Relaxed structures: WTeSe on WSSe

In the stack, the two sheets are strained by up to about 3% to share a cell.

The stack (S13Se25Te12W25), relaxed in r2SCAN+rVV10:
75
Lattice="11.7611 0 0 -5.8805 10.1854 0 0 0 24.2381" pbc="T T F"
S 6.785 0.26 7.008
S 3.619 1.044 7.008
S 0.453 1.829 7.009
S 9.047 2.612 7.008
S 5.881 3.395 7.01
S 2.713 4.179 7.007
S -0.453 4.962 7.007
S 8.143 5.746 7.007
S 4.975 6.529 7.008
S 1.809 7.313 7.007
S -1.357 8.096 7.007
S -4.523 8.879 7.009
S 4.07 9.663 7.009
W 0 0 8.531
W 8.594 0.783 8.53
W 5.428 1.567 8.531
W 2.263 2.351 8.529
W -0.904 3.133 8.529
W 7.691 3.917 8.531
W 4.524 4.702 8.53
W 1.357 5.485 8.527
W -1.81 6.267 8.528
W 6.785 7.051 8.531
W 3.618 7.835 8.53
W 0.451 8.619 8.529
W -2.714 9.402 8.53
Se 6.783 0.261 10.224
Se 3.62 1.045 10.224
Se 0.455 1.829 10.222
Se 9.048 2.61 10.224
Se 5.881 3.396 10.226
Se 2.716 4.182 10.219
Se -0.451 4.96 10.215
Se 8.143 5.742 10.223
Se 4.975 6.531 10.223
Se 1.806 7.314 10.217
Se -1.359 8.094 10.22
Se -4.523 8.879 10.225
Se 4.069 9.664 10.224
Se 2.27 0.171 13.755
Se 8.152 0.171 13.755
Se -0.674 1.868 13.758
Se 5.211 1.867 13.754
Se 2.269 3.562 13.76
Se 8.149 3.566 13.755
Se -0.672 5.265 13.763
Se 5.21 5.259 13.756
Se -3.61 6.962 13.757
Se 2.273 6.958 13.762
Se -0.667 8.661 13.759
Se 5.211 8.656 13.755
W 0.31 0.17 15.38
W 6.192 0.171 15.381
W 3.251 1.866 15.381
W 9.13 1.868 15.381
W 0.309 3.565 15.381
W 6.19 3.565 15.38
W -2.631 5.263 15.381
W 3.251 5.261 15.381
W 0.311 6.961 15.382
W 6.191 6.96 15.38
W -2.63 8.659 15.38
W 3.251 8.659 15.38
Te 2.27 0.17 17.248
Te 8.151 0.17 17.248
Te -0.67 1.868 17.248
Te 5.211 1.868 17.248
Te 2.27 3.565 17.248
Te 8.151 3.565 17.248
Te -0.67 5.263 17.248
Te 5.21 5.263 17.248
Te -3.61 6.96 17.248
Te 2.27 6.96 17.248
Te -0.67 8.658 17.248
Te 5.211 8.658 17.247
